Relaxed point defects in YTa7O19 (P-6c2)

Each is one defect in a periodic cell, named by the atoms that it adds and removes. Nearby atoms may have rearranged, and its site needn't be the most stable one. Unless it was free, the lattice is the bulk crystal's, which may come from another functional.

One interstitial Na atom (NaO266Ta98Y14, charge +1), relaxed in r2SCAN:
379
Lattice="-12.4222 -10.758 0 -15.5278 5.379 0 0 0 -19.904" pbc="T T T"
Na -24.818 -3.592 -19.877
O -13.012 -8.733 -18.813
O -10.703 -6.993 -18.839
O -23.191 -6.907 -18.815
O -16.98 -6.903 -18.797
O -19.671 -5.895 -18.799
O -13.446 -5.894 -18.797
O -7.264 -5.875 -18.812
O -25.853 -5.775 -18.839
O -22.445 -3.368 -18.843
O -16.102 -3.351 -18.797
O -9.899 -3.333 -18.799
O -20.117 -1.542 -18.798
O -13.888 -1.513 -18.797
O -7.68 -1.51 -18.795
O -16.586 -0.515 -18.796
O -10.373 -0.498 -18.796
O -4.165 -0.518 -18.794
O -19.223 2.023 -18.798
O -6.781 2.03 -18.796
O -13.013 2.06 -18.799
O -17.004 3.852 -18.799
O -21.729 -5.374 -17.323
O -15.517 -5.38 -17.307
O -9.319 -5.375 -17.319
O -18.636 -0.004 -17.308
O -12.422 0.009 -17.307
O -6.209 0.002 -17.298
O -15.524 5.374 -17.318
O -17.055 -8.964 -16.855
O -10.841 -8.966 -16.863
O -20.968 -7.632 -16.863
O -14.753 -7.64 -16.86
O -24.071 -4.917 -16.866
O -17.862 -4.918 -16.858
O -11.643 -4.926 -16.876
O -20.181 -3.587 -16.876
O -13.949 -3.585 -16.858
O -7.751 -3.583 -16.862
O -24.079 -2.264 -16.864
O -17.869 -2.266 -16.859
O -11.653 -2.258 -16.857
O -5.447 -2.265 -16.857
O -20.973 0.457 -16.861
O -14.761 0.468 -16.861
O -8.549 0.468 -16.857
O -2.333 0.456 -16.864
O -17.064 1.794 -16.857
O -10.853 1.803 -16.859
O -14.755 3.131 -16.875
Ta -13.287 -8.968 -16.815
Ta -22.853 -7.019 -16.814
Ta -16.639 -7.026 -16.806
Ta -10.428 -7.013 -16.802
Ta -25.972 -5.523 -16.802
Ta -19.743 -5.526 -16.809
Ta -13.535 -5.52 -16.806
Ta -7.33 -5.518 -16.815
Ta -22.593 -3.593 -16.803
Ta -16.389 -3.586 -16.81
Ta -10.179 -3.577 -16.809
Ta -19.749 -1.646 -16.806
Ta -13.538 -1.642 -16.809
Ta -7.328 -1.641 -16.807
Ta -16.646 -0.143 -16.81
Ta -10.433 -0.135 -16.807
Ta -4.224 -0.143 -16.807
Ta -19.502 1.792 -16.807
Ta -13.288 1.796 -16.806
Ta -7.074 1.794 -16.808
Ta -16.651 3.733 -16.809
O -18.626 -7.173 -16.597
O -12.41 -7.175 -16.624
O -21.743 -1.798 -16.624
O -15.526 -1.792 -16.601
O -9.316 -1.786 -16.597
O -3.108 -1.795 -16.597
O -12.423 3.595 -16.623
O -13.044 -9.198 -14.937
O -22.775 -6.696 -14.937
O -16.554 -6.695 -14.93
O -10.344 -6.701 -14.931
O -26.285 -5.609 -14.931
O -20.077 -5.611 -14.933
O -13.852 -5.621 -14.932
O -7.65 -5.619 -14.937
O -22.371 -3.825 -14.932
O -16.147 -3.824 -14.932
O -9.943 -3.825 -14.933
O -19.677 -1.324 -14.932
O -13.456 -1.312 -14.932
O -7.245 -1.315 -14.929
O -16.974 -0.24 -14.932
O -10.762 -0.231 -14.93
O -4.548 -0.238 -14.929
O -19.26 1.552 -14.93
O -13.048 1.569 -14.931
O -6.834 1.558 -14.929
O -16.556 4.062 -14.933
O -18.631 -7.17 -13.264
O -12.417 -7.171 -13.264
O -21.738 -1.794 -13.264
O -15.526 -1.792 -13.263
O -9.315 -1.791 -13.264
O -3.103 -1.792 -13.264
O -12.421 3.59 -13.263
Ta -13.285 -8.963 -13.052
Ta -22.855 -7.022 -13.052
Ta -7.327 -5.521 -13.053
Ta -16.391 -3.584 -13.051
Ta -13.538 -1.643 -13.051
Ta -16.644 -0.142 -13.051
O -17.06 -8.962 -13
O -10.848 -8.963 -13.001
O -20.971 -7.638 -13.003
O -14.757 -7.639 -13
Ta -16.643 -7.023 -13.049
Ta -10.433 -7.024 -13.043
Ta -25.959 -5.52 -13.042
Ta -19.748 -5.521 -13.05
Ta -13.536 -5.52 -13.047
O -24.075 -4.915 -13
O -17.863 -4.916 -13.001
O -11.65 -4.918 -13
Ta -22.603 -3.583 -13.043
O -20.169 -3.584 -13.003
O -13.954 -3.585 -13.004
Ta -10.18 -3.583 -13.049
O -7.745 -3.585 -13.005
O -24.077 -2.261 -12.999
O -17.866 -2.261 -13.002
O -11.654 -2.26 -13.001
O -5.443 -2.261 -12.998
Ta -19.75 -1.645 -13.047
Ta -7.327 -1.644 -13.049
Ta -10.432 -0.141 -13.049
Ta -4.221 -0.141 -13.049
O -20.969 0.461 -13
O -14.758 0.464 -13.002
O -8.547 0.464 -12.998
O -2.334 0.463 -13.003
Ta -19.498 1.795 -13.049
O -17.06 1.795 -13.003
Ta -13.287 1.796 -13.046
O -10.851 1.797 -13.001
Ta -7.075 1.795 -13.049
O -14.759 3.121 -12.999
Ta -16.645 3.735 -13.05
O -12.419 -10.756 -12.558
O -21.736 -5.378 -12.559
O -15.523 -5.378 -12.558
O -9.313 -5.378 -12.559
O -18.631 0 -12.558
O -12.42 0.003 -12.558
O -6.208 0.002 -12.556
O -12.996 -8.725 -11.064
O -23.208 -6.894 -11.064
O -16.994 -6.894 -11.062
O -10.781 -6.896 -11.06
O -25.898 -5.888 -11.06
O -19.687 -5.89 -11.063
O -13.473 -5.89 -11.061
O -7.265 -5.893 -11.064
O -22.316 -3.349 -11.06
O -16.103 -3.347 -11.063
O -9.893 -3.347 -11.062
O -20.101 -1.519 -11.061
O -13.89 -1.516 -11.063
O -7.68 -1.518 -11.062
O -16.582 -0.513 -11.064
O -10.372 -0.512 -11.062
O -4.157 -0.513 -11.062
O -19.208 2.031 -11.061
O -12.999 2.034 -11.06
O -6.787 2.034 -11.062
O -16.994 3.862 -11.063
Ta -18.629 -7.17 -9.953
Ta -12.419 -7.17 -9.952
Y -21.733 -5.378 -9.952
Y -15.526 -5.376 -9.952
Y -9.314 -5.375 -9.953
Ta -21.735 -1.791 -9.953
Ta -15.525 -1.792 -9.953
Ta -9.315 -1.791 -9.952
Ta -3.102 -1.793 -9.953
Y -18.628 0.001 -9.952
Y -12.42 0 -9.952
Y -6.208 0.002 -9.954
Y 0.001 0 -9.952
Ta -12.419 3.587 -9.952
O -18.049 -8.723 -8.844
O -11.836 -8.726 -8.844
O -20.266 -6.893 -8.842
O -14.054 -6.897 -8.843
O -23.784 -5.888 -8.845
O -17.574 -5.89 -8.842
O -11.363 -5.893 -8.841
O -21.157 -3.344 -8.841
O -14.944 -3.345 -8.842
O -8.735 -3.346 -8.842
O -23.375 -1.517 -8.845
O -17.161 -1.516 -8.842
O -10.951 -1.516 -8.841
O -4.739 -1.518 -8.844
O -20.681 -0.512 -8.845
O -14.468 -0.512 -8.843
O -8.259 -0.511 -8.845
O -2.045 -0.513 -8.843
O -18.049 2.033 -8.841
O -11.837 2.035 -8.843
O -14.054 3.863 -8.84
O -6.208 0.002 -7.35
O -27.946 -5.378 -7.346
O -21.736 -5.376 -7.345
O -15.523 -5.378 -7.347
O -9.314 -5.378 -7.346
O -18.631 0.001 -7.347
O -12.419 0.003 -7.346
O -13.986 -8.963 -6.904
Ta -11.552 -8.965 -6.861
O -16.292 -7.633 -6.903
O -10.082 -7.633 -6.903
Ta -20.617 -7.026 -6.856
Ta -14.405 -7.028 -6.857
Ta -8.196 -7.028 -6.863
Ta -23.722 -5.524 -6.861
Ta -17.509 -5.524 -6.854
Ta -11.299 -5.524 -6.852
O -25.605 -4.908 -6.905
O -19.395 -4.909 -6.901
O -13.182 -4.911 -6.904
O -6.975 -4.912 -6.905
O -23.307 -3.583 -6.904
Ta -20.869 -3.586 -6.853
O -17.095 -3.583 -6.904
Ta -14.657 -3.585 -6.854
O -10.884 -3.583 -6.9
Ta -8.448 -3.585 -6.856
O -4.675 -3.585 -6.904
O -19.402 -2.253 -6.903
O -13.189 -2.253 -6.903
O -6.979 -2.254 -6.906
Ta -17.512 -1.648 -6.854
Ta -11.302 -1.647 -6.853
Ta -5.091 -1.649 -6.858
Ta -20.618 -0.146 -6.858
Ta -14.405 -0.146 -6.855
Ta -8.194 -0.144 -6.858
Ta -1.983 -0.147 -6.856
O -16.289 0.469 -6.904
O -10.079 0.472 -6.904
O -3.865 0.469 -6.908
Ta -17.764 1.792 -6.854
O -13.989 1.798 -6.903
Ta -11.552 1.795 -6.857
O -7.779 1.798 -6.907
Ta -5.34 1.793 -6.858
O -16.294 3.126 -6.899
O -10.084 3.129 -6.902
Ta -14.407 3.731 -6.851
O -18.63 -7.17 -6.642
O -12.417 -7.172 -6.641
O -21.739 -1.792 -6.642
O -15.525 -1.791 -6.64
O -9.314 -1.79 -6.642
O -3.103 -1.792 -6.642
O -12.419 3.591 -6.641
O -11.787 -9.201 -4.973
O -20.703 -6.696 -4.972
O -14.476 -6.704 -4.973
O -8.282 -6.702 -4.973
O -23.4 -5.605 -4.972
O -17.181 -5.615 -4.973
O -10.978 -5.614 -4.967
O -21.109 -3.816 -4.967
O -14.896 -3.822 -4.973
O -8.688 -3.823 -4.972
O -17.597 -1.32 -4.973
O -11.384 -1.312 -4.973
O -5.173 -1.319 -4.978
O -20.304 -0.241 -4.973
O -14.081 -0.231 -4.973
O -7.87 -0.232 -4.977
O -1.656 -0.233 -4.973
O -18.01 1.554 -4.973
O -11.795 1.574 -4.972
O -5.582 1.558 -4.978
O -14.484 4.059 -4.966
O -18.624 -7.171 -3.307
O -12.411 -7.176 -3.281
O -21.744 -1.794 -3.28
O -15.525 -1.793 -3.304
O -9.317 -1.784 -3.307
O -3.107 -1.797 -3.307
O -12.42 3.6 -3.278
Ta -11.556 -8.973 -3.101
Ta -20.61 -7.026 -3.096
Ta -14.404 -7.03 -3.099
Ta -8.198 -7.013 -3.102
Ta -23.709 -5.525 -3.1
Ta -17.504 -5.526 -3.094
Ta -11.295 -5.522 -3.089
Ta -20.868 -3.59 -3.09
Ta -14.655 -3.587 -3.095
Ta -8.452 -3.579 -3.096
O -6.981 -2.256 -3.052
Ta -17.513 -1.652 -3.095
Ta -11.304 -1.643 -3.094
Ta -5.094 -1.649 -3.101
Ta -1.985 -0.152 -3.097
Ta -20.618 -0.147 -3.099
Ta -14.407 -0.146 -3.094
Ta -8.194 -0.141 -3.099
O -3.863 0.467 -3.052
Ta -17.768 1.787 -3.095
Ta -11.552 1.798 -3.098
O -7.779 1.801 -3.051
Ta -5.337 1.791 -3.101
Ta -14.413 3.727 -3.089
O -13.975 -8.966 -3.029
O -16.286 -7.637 -3.048
O -10.079 -7.629 -3.041
O -25.601 -4.897 -3.039
O -19.395 -4.915 -3.041
O -13.178 -4.913 -3.042
O -6.985 -4.925 -3.03
O -23.304 -3.583 -3.039
O -17.092 -3.586 -3.044
O -10.88 -3.58 -3.039
O -4.682 -3.588 -3.047
O -19.404 -2.256 -3.043
O -13.188 -2.251 -3.045
O -16.292 0.468 -3.045
O -10.078 0.48 -3.047
O -13.99 1.799 -3.041
O -16.3 3.126 -3.041
O -10.089 3.144 -3.029
O -12.421 -10.756 -2.587
O -21.735 -5.382 -2.582
O -15.516 -5.382 -2.596
O -9.308 -5.374 -2.583
O -18.638 -0.004 -2.596
O -12.42 0.011 -2.596
O -6.208 0.002 -2.609
O -18.039 -8.73 -1.11
O -11.719 -8.744 -1.066
O -20.254 -6.906 -1.107
O -14.037 -6.92 -1.106
O -17.563 -5.893 -1.107
O -11.364 -5.875 -1.089
O -23.829 -5.772 -1.062
O -21.136 -3.351 -1.088
O -14.94 -3.347 -1.107
O -8.731 -3.33 -1.106
O -23.449 -1.612 -1.064
O -17.164 -1.52 -1.107
O -10.954 -1.506 -1.108
O -4.748 -1.522 -1.11
O -20.711 -0.514 -1.105
O -14.469 -0.509 -1.106
O -8.258 -0.5 -1.109
O -2.058 -0.519 -1.107
O -18.057 2.025 -1.108
O -11.826 2.062 -1.106
O -14.069 3.853 -1.091
Ta -18.612 -7.18 -0.001
Ta -12.413 -7.173 0
Y -21.69 -5.405 0.001
Y -15.516 -5.379 0
Y -9.312 -5.327 0.001
Ta -21.739 -1.795 -0.001
Ta -15.525 -1.793 0
Ta -9.316 -1.772 0
Ta -3.118 -1.803 0
Y -18.635 -0.006 0
Y -12.424 0.009 0
Y -6.208 0.001 -0.001
Y -0.039 -0.023 -0.002
Ta -12.418 3.593 0

One interstitial Mg atom (MgO114Ta42Y6, charge +2), loosely relaxed in r2SCAN:
163
Lattice="9.3167 5.379 0 0 10.758 0 0 0 19.904" pbc="T T T"
Ta 3.115 8.962 0.005
O 1.625 3.9 1.141
O 5.152 4.878 1.122
O 2.522 7.406 1.135
O 8.742 7.453 1.115
O 4.753 9.24 1.113
O 2.074 10.254 1.116
O 8.268 10.286 1.073
O 5.586 12.788 1.097
O 7.863 14.563 1.065
O 0.029 0.028 2.54
O 6.183 10.758 2.609
O 3.116 5.427 2.69
O 3.827 3.078 3.028
O 0.697 5.867 3.015
O 4.891 7.19 3.041
O 0.724 8.564 3.026
Ta 8.158 10.518 3.008
Ta 5.293 12.56 3.026
O 7.725 12.56 3.045
Ta 8.146 14.631 2.984
O 1.511 1.793 3.081
Ta 2.008 3.748 3.105
Ta 5.108 5.288 3.096
O 7.083 5.773 3.063
Ta 2.108 7.185 3.093
Ta 8.543 7.194 3.1
O 7.072 8.587 3.054
Ta 5.101 9.108 3.098
Ta 1.997 10.585 3.101
O 3.852 11.219 3.089
O 6.184 3.599 3.255
O 3.121 8.92 3.296
O 0.03 3.609 3.386
O 2.101 4.096 4.979
O 4.812 5.145 4.98
O 8.692 6.89 4.979
O 2.391 6.979 4.979
O 5.196 9.446 4.978
O 1.637 10.479 4.979
O 7.936 10.692 4.979
O 5.644 12.39 4.98
Mg 7.615 12.627 4.978
O 8.219 14.525 4.977
O 0.025 3.607 6.57
O 6.188 3.602 6.703
O 3.117 8.928 6.662
O 1.518 1.799 6.879
O 3.829 3.085 6.931
Ta 2.004 3.755 6.853
Ta 5.11 5.292 6.863
O 7.076 5.783 6.901
O 0.707 5.855 6.941
Ta 2.116 7.188 6.866
O 4.874 7.195 6.912
Ta 8.535 7.195 6.86
O 0.718 8.549 6.936
O 7.067 8.587 6.909
Ta 5.099 9.115 6.859
Ta 1.999 10.597 6.857
O 3.855 11.222 6.868
Ta 5.294 12.566 6.93
O 7.73 12.561 6.912
Ta 8.161 10.522 6.952
Ta 8.151 14.625 6.974
O 3.117 5.428 7.28
O 0.029 0.027 7.397
O 6.184 10.763 7.35
O 1.623 3.898 8.819
O 5.156 4.884 8.839
O 2.521 7.411 8.824
O 8.748 7.449 8.842
O 4.749 9.246 8.845
O 2.068 10.258 8.841
O 8.27 10.287 8.886
O 5.589 12.792 8.861
O 7.865 14.572 8.892
Ta 0.021 3.586 9.992
Ta 6.178 3.606 10.002
Y 3.099 5.406 9.971
Ta 3.112 8.966 9.952
Y 0.031 10.769 10.018
Y 6.194 10.754 10.025
O 7.244 4.892 11.049
O 0.614 2.037 11.057
O 4.545 3.861 11.061
O 1.072 4.876 11.066
O 3.683 7.413 11.057
O 1.472 9.24 11.057
O 7.682 9.224 11.062
O 4.153 10.248 11.064
O 6.773 12.803 11.063
O 9.313 5.386 12.527
O 6.212 10.764 12.541
O 3.106 5.386 12.565
O 2.333 3.115 13.014
O 5.46 5.866 12.996
O 1.524 7.185 13.001
O 7.769 7.176 13.007
O 5.444 8.513 13.001
O 2.329 11.215 13.01
O 8.55 11.241 12.996
O 4.636 12.55 13.002
O 8.531 13.909 12.997
Ta 0.858 1.794 13.065
Ta 4.205 3.719 13.061
Ta 7.331 5.232 13.058
Ta 1.117 5.253 13.06
Ta 3.983 7.172 13.054
Ta 1.12 9.116 13.055
Ta 7.329 9.106 13.055
Ta 4.221 10.611 13.058
Ta 7.077 12.559 13.056
O 0.005 3.599 13.252
O 6.198 3.595 13.251
O 3.108 8.966 13.263
O 0.611 1.549 14.933
O 4.14 4.068 14.931
O 7.654 5.148 14.933
O 1.449 5.151 14.931
O 3.734 6.937 14.93
O 1.023 9.441 14.932
O 7.254 9.448 14.931
O 4.563 10.523 14.931
O 6.828 12.325 14.931
O 0.007 3.598 16.612
O 6.198 3.595 16.618
O 3.108 8.964 16.597
Ta 0.858 1.792 16.802
Ta 4.204 3.716 16.797
Ta 7.33 5.234 16.807
Ta 1.118 5.253 16.802
Ta 3.983 7.172 16.805
Ta 1.121 9.116 16.811
Ta 7.331 9.108 16.804
Ta 4.223 10.607 16.803
Ta 7.078 12.559 16.804
O 2.333 3.111 16.85
O 5.463 5.871 16.865
O 1.526 7.185 16.865
O 7.772 7.177 16.859
O 5.443 8.515 16.86
O 2.328 11.209 16.856
O 8.551 11.239 16.865
O 4.635 12.547 16.859
O 8.533 13.906 16.866
O 3.107 5.383 17.293
O 9.312 5.385 17.339
O 6.213 10.764 17.322
O 0.617 2.036 18.808
O 4.545 3.861 18.801
O 1.075 4.875 18.797
O 7.243 4.894 18.816
O 3.685 7.41 18.804
O 1.474 9.237 18.808
O 7.685 9.227 18.799
O 4.154 10.244 18.798
O 6.774 12.8 18.8
Y 6.196 10.752 19.835
Ta 0.019 3.587 19.871
Ta 6.178 3.603 19.858
Y 3.1 5.403 19.887
Y 0.032 10.768 19.855

One interstitial Mg atom (MgO114Ta42Y6), relaxed in r2SCAN:
163
Lattice="9.3167 5.379 0 0 10.758 0 0 0 19.904" pbc="T T T"
Ta 3.118 8.958 0.01
O 8.268 10.283 1.042
O 7.849 14.575 1.04
O 1.635 3.889 1.124
O 5.151 4.883 1.106
O 2.52 7.399 1.113
O 8.736 7.446 1.088
O 4.768 9.227 1.077
O 2.084 10.264 1.082
O 5.577 12.77 1.067
O 0.02 0.019 2.51
O 6.188 10.763 2.589
O 3.124 5.409 2.686
O 3.803 3.037 3.026
O 0.704 5.862 2.997
O 4.871 7.202 3.037
O 0.735 8.57 3.029
O 7.06 8.584 3.035
Ta 8.152 10.525 3.015
Ta 5.286 12.559 3.025
O 7.741 12.56 3.032
Ta 8.143 14.611 2.993
O 1.499 1.781 3.07
Ta 2 3.738 3.101
Ta 5.124 5.312 3.094
O 7.078 5.794 3.059
Ta 2.114 7.169 3.088
Ta 8.535 7.189 3.092
Ta 5.095 9.133 3.092
Ta 1.983 10.564 3.09
O 3.859 11.183 3.067
O 6.17 3.596 3.225
O 3.12 8.912 3.266
O 0.028 3.608 3.357
O 2.095 4.083 4.976
O 4.83 5.146 4.976
O 8.672 6.895 4.975
O 2.382 6.98 4.975
O 5.204 9.42 4.976
O 1.685 10.508 4.976
O 7.937 10.682 4.976
O 5.638 12.361 4.976
Mg 7.612 12.623 4.976
O 8.192 14.543 4.976
O 0.028 3.609 6.594
O 6.17 3.597 6.726
O 3.12 8.912 6.684
O 1.498 1.781 6.88
O 3.803 3.037 6.926
Ta 2.001 3.737 6.851
Ta 5.124 5.312 6.858
O 7.079 5.794 6.891
Ta 2.114 7.17 6.863
O 4.872 7.202 6.913
Ta 8.536 7.19 6.858
O 0.737 8.572 6.922
O 7.061 8.585 6.917
Ta 5.095 9.133 6.86
Ta 8.153 10.525 6.937
Ta 1.983 10.564 6.861
O 3.859 11.184 6.882
Ta 5.286 12.559 6.926
O 7.741 12.561 6.918
O 0.703 5.865 6.953
Ta 8.143 14.612 6.958
O 3.124 5.41 7.264
O 0.02 0.02 7.442
O 6.188 10.764 7.362
O 1.634 3.89 8.827
O 5.153 4.885 8.846
O 2.521 7.399 8.837
O 8.736 7.447 8.863
O 4.768 9.229 8.874
O 2.085 10.267 8.87
O 8.269 10.286 8.91
O 5.578 12.771 8.883
O 7.849 14.577 8.911
Ta 3.117 8.958 9.941
Ta 0.008 3.593 9.973
Ta 6.181 3.598 9.979
Y 3.102 5.395 9.975
Y 0.021 10.768 9.999
Y 6.197 10.753 10.017
O 0.607 2.034 11.065
O 4.541 3.857 11.068
O 1.076 4.874 11.072
O 7.236 4.887 11.063
O 3.689 7.401 11.065
O 1.47 9.225 11.061
O 7.68 9.219 11.078
O 4.152 10.244 11.076
O 6.782 12.796 11.075
O 9.311 5.381 12.529
O 3.104 5.379 12.569
O 6.213 10.758 12.552
O 2.331 3.109 13.015
O 5.456 5.856 13.004
O 1.533 7.181 13.003
O 7.766 7.167 13.011
O 5.445 8.497 13.005
Ta 1.125 9.116 13.047
O 2.323 11.205 13.009
O 8.56 11.248 12.997
O 4.624 12.544 13.002
O 8.536 13.906 13
Ta 0.854 1.792 13.055
Ta 4.207 3.714 13.056
Ta 1.117 5.246 13.055
Ta 7.328 5.22 13.053
Ta 3.975 7.165 13.052
Ta 7.324 9.093 13.054
Ta 4.22 10.609 13.054
Ta 7.084 12.553 13.051
O 0.001 3.596 13.26
O 6.198 3.584 13.26
O 3.111 8.962 13.267
O 0.606 1.543 14.928
O 4.136 4.067 14.927
O 1.456 5.142 14.928
O 7.662 5.138 14.928
O 3.724 6.929 14.928
O 1.028 9.441 14.927
O 7.253 9.453 14.927
O 4.566 10.512 14.928
O 6.823 12.315 14.928
O 0.002 3.596 16.596
O 6.198 3.585 16.596
O 3.111 8.962 16.589
Ta 0.855 1.793 16.8
O 2.331 3.109 16.841
Ta 4.207 3.715 16.798
Ta 1.117 5.246 16.8
Ta 7.328 5.221 16.802
Ta 3.976 7.166 16.802
O 7.766 7.168 16.846
Ta 1.125 9.117 16.808
Ta 7.325 9.094 16.8
Ta 4.22 10.609 16.801
O 2.323 11.206 16.846
Ta 7.084 12.554 16.803
O 5.457 5.857 16.851
O 1.533 7.182 16.854
O 5.445 8.498 16.851
O 8.56 11.248 16.858
O 4.624 12.545 16.854
O 8.536 13.907 16.856
O 3.105 5.379 17.286
O 9.312 5.382 17.327
O 6.213 10.759 17.303
O 0.609 2.035 18.791
O 4.542 3.859 18.787
O 1.076 4.875 18.783
O 7.236 4.888 18.792
O 3.691 7.401 18.79
O 1.472 9.227 18.794
O 7.681 9.221 18.776
O 4.153 10.245 18.78
O 6.783 12.797 18.78
Y 6.199 10.753 19.839
Ta 0.009 3.593 19.882
Ta 6.181 3.598 19.877
Y 3.102 5.395 19.881
Y 0.021 10.767 19.856

One interstitial Mg atom (MgO114Ta42Y6, charge +1, atomic moments summing to 0.8 μB), loosely relaxed in r2SCAN:
163
Lattice="9.3167 5.379 0 0 10.758 0 0 0 19.904" pbc="T T T"
Ta 3.115 8.962 0.01
O 1.631 3.896 1.134
O 5.151 4.883 1.115
O 2.522 7.406 1.125
O 8.745 7.449 1.105
O 4.759 9.236 1.098
O 2.078 10.261 1.104
O 8.268 10.282 1.058
O 5.582 12.785 1.086
O 7.855 14.578 1.052
O 0.027 0.027 2.535
O 6.183 10.76 2.599
O 3.12 5.422 2.684
O 3.824 3.07 3.029
O 0.701 5.866 3.008
O 4.879 7.195 3.041
O 0.729 8.564 3.027
O 7.066 8.583 3.044
Ta 8.155 10.524 3.016
Ta 5.298 12.562 3.028
O 7.727 12.561 3.038
Ta 8.147 14.62 2.993
O 1.513 1.791 3.078
Ta 2.006 3.746 3.105
Ta 5.113 5.296 3.096
O 7.077 5.788 3.059
Ta 2.109 7.181 3.093
Ta 8.535 7.192 3.099
Ta 5.1 9.117 3.097
Ta 1.994 10.582 3.099
O 3.855 11.213 3.083
O 6.179 3.601 3.245
O 3.122 8.922 3.284
O 0.03 3.608 3.375
O 2.101 4.094 4.978
O 4.819 5.148 4.979
O 8.687 6.893 4.979
O 2.387 6.982 4.979
O 5.202 9.436 4.979
O 1.656 10.491 4.979
O 7.933 10.687 4.979
O 5.647 12.38 4.98
Mg 7.625 12.628 4.978
O 8.206 14.54 4.979
O 0.026 3.606 6.581
O 6.182 3.602 6.713
O 3.119 8.928 6.673
O 1.518 1.796 6.882
O 3.826 3.078 6.927
Ta 2.002 3.752 6.854
Ta 5.113 5.296 6.863
O 7.073 5.793 6.901
O 0.709 5.856 6.949
Ta 2.114 7.183 6.865
O 4.867 7.197 6.914
Ta 8.53 7.192 6.861
O 0.726 8.554 6.933
O 7.062 8.582 6.917
Ta 5.098 9.12 6.861
Ta 8.157 10.525 6.943
Ta 1.995 10.59 6.861
O 3.856 11.216 6.875
Ta 5.297 12.566 6.93
O 7.731 12.561 6.919
Ta 8.15 14.618 6.965
O 3.12 5.423 7.283
O 0.027 0.027 7.412
O 6.184 10.762 7.359
O 1.63 3.894 8.826
O 5.155 4.887 8.845
O 2.523 7.409 8.834
O 8.747 7.447 8.852
O 4.756 9.24 8.859
O 2.076 10.264 8.853
O 8.27 10.283 8.9
O 5.584 12.787 8.872
O 7.856 14.583 8.905
Ta 3.114 8.964 9.949
Ta 0.014 3.592 9.983
Ta 6.183 3.606 9.993
Y 3.1 5.402 9.968
Y 0.023 10.77 10.009
Y 6.199 10.755 10.018
O 0.608 2.037 11.063
O 4.545 3.863 11.066
O 1.075 4.876 11.071
O 7.241 4.895 11.061
O 3.685 7.41 11.063
O 1.472 9.237 11.06
O 7.681 9.222 11.071
O 4.154 10.247 11.07
O 6.778 12.802 11.069
O 9.313 5.385 12.53
O 6.212 10.763 12.546
O 3.106 5.385 12.572
O 2.334 3.113 13.016
O 5.461 5.868 13.003
O 1.524 7.185 13.002
O 7.769 7.176 13.013
O 5.444 8.511 13.005
O 2.328 11.213 13.01
O 8.552 11.242 12.999
O 4.635 12.549 13.005
O 8.533 13.908 13
Ta 0.857 1.794 13.061
Ta 4.205 3.718 13.06
Ta 7.33 5.231 13.058
Ta 1.117 5.252 13.058
Ta 3.982 7.172 13.055
Ta 1.121 9.116 13.052
Ta 7.33 9.106 13.056
Ta 4.222 10.61 13.057
Ta 7.077 12.559 13.055
O 0.006 3.599 13.257
O 6.198 3.594 13.255
O 3.108 8.965 13.266
O 0.611 1.549 14.932
O 4.14 4.069 14.932
O 1.452 5.15 14.931
O 7.659 5.144 14.932
O 3.73 6.937 14.931
O 1.025 9.441 14.932
O 7.255 9.453 14.931
O 4.564 10.52 14.931
O 6.826 12.324 14.932
O 0.007 3.599 16.606
O 6.198 3.595 16.61
O 3.108 8.964 16.596
Ta 0.857 1.793 16.803
O 2.335 3.11 16.848
Ta 4.205 3.716 16.8
Ta 7.33 5.233 16.806
Ta 1.117 5.253 16.804
Ta 3.982 7.172 16.805
Ta 1.122 9.118 16.811
Ta 7.331 9.108 16.804
Ta 4.223 10.608 16.804
Ta 7.078 12.56 16.806
O 5.464 5.873 16.86
O 1.525 7.185 16.863
O 7.771 7.177 16.853
O 5.444 8.515 16.857
O 2.328 11.21 16.854
O 8.552 11.241 16.863
O 4.635 12.547 16.858
O 8.534 13.907 16.863
O 3.108 5.385 17.288
O 9.313 5.385 17.334
O 6.213 10.764 17.317
O 0.611 2.037 18.801
O 4.545 3.864 18.795
O 1.078 4.876 18.792
O 7.24 4.896 18.804
O 3.688 7.409 18.799
O 1.473 9.237 18.803
O 7.684 9.225 18.79
O 4.155 10.246 18.793
O 6.778 12.801 18.793
Y 6.201 10.755 19.843
Ta 0.013 3.593 19.88
Ta 6.183 3.605 19.869
Y 3.101 5.402 19.891
Y 0.024 10.77 19.86
